Relaxed point defects in CdGa32Al3N36 (P3m1)

Each is one defect in a periodic cell, named by the atoms that it adds and removes. Nearby atoms may have rearranged, and its site needn't be the most stable one. Unless it was free, the lattice is the bulk crystal's, which may come from another functional.

One N vacancy (Al3CdGa32N35), relaxed in r2SCAN:
71
Lattice="4.7759 8.2722 0 4.7759 -8.2722 0 0 -16.5443 -10.3923" pbc="T T T"
Cd 4.776 -8.272 -9.999
N 4.776 -19.302 -8.43
N 3.177 -16.542 -8.433
N 6.375 -16.542 -8.433
N 1.591 -13.794 -8.433
N 4.776 -13.787 -8.427
N 7.961 -13.794 -8.433
N 3.189 -11.025 -8.433
N 6.362 -11.025 -8.433
Ga 4.776 -17.468 -7.784
Ga 3.186 -14.705 -7.785
Ga 6.366 -14.705 -7.785
Ga 4.776 -11.951 -7.785
Ga 1.588 -11.947 -7.784
Ga 7.963 -11.947 -7.784
Ga 3.157 -9.207 -7.771
Ga 6.395 -9.207 -7.771
Ga 4.776 -6.403 -7.771
N 4.776 -17.461 -5.827
N 3.183 -14.707 -5.828
N 6.369 -14.707 -5.828
N 1.594 -11.95 -5.827
N 4.776 -11.948 -5.828
N 7.958 -11.95 -5.827
N 3.196 -9.184 -5.835
N 6.355 -9.184 -5.835
N 4.776 -6.448 -5.835
Ga 4.776 -13.787 -5.181
Ga 3.187 -11.032 -5.171
Ga 6.365 -11.032 -5.171
Ga 1.592 -8.268 -5.171
Ga 7.96 -8.268 -5.171
Ga 3.18 -5.517 -5.171
Ga 6.372 -5.517 -5.171
Ga 4.776 -2.757 -5.178
Ga 4.776 -8.272 -5.134
N 4.776 -8.272 -3.175
N 3.222 -5.538 -3.222
N 6.33 -5.538 -3.222
N 4.776 -2.757 -3.231
N 1.591 -2.713 -3.222
N 7.961 -2.713 -3.222
N 3.145 -0.022 -3.222
N 6.407 -0.022 -3.222
N 4.776 2.757 -3.229
Ga 4.776 -11.935 -2.588
Al 3.197 -9.184 -2.566
Al 6.355 -9.184 -2.566
Ga 1.604 -6.441 -2.588
Al 4.776 -6.449 -2.566
Ga 7.948 -6.441 -2.588
Ga 3.181 -3.678 -2.586
Ga 6.371 -3.678 -2.586
Ga 4.776 -0.916 -2.586
N 4.776 -6.329 -0.702
N 1.683 -0.972 -0.702
N 7.869 -0.972 -0.702
N 3.182 -3.677 -0.633
N 6.37 -3.677 -0.633
N 4.776 -0.917 -0.633
N 3.186 1.839 -0.632
N 6.366 1.839 -0.632
N 4.776 4.594 -0.632
Ga 3.197 -5.511 -0.023
Ga 6.354 -5.511 -0.023
Ga 4.776 -2.757 -0.01
Ga 1.602 -2.747 -0.023
Ga 7.95 -2.747 -0.023
Ga 3.18 -0.013 -0.023
Ga 6.372 -0.013 -0.023
Ga 4.776 2.757 -0.002
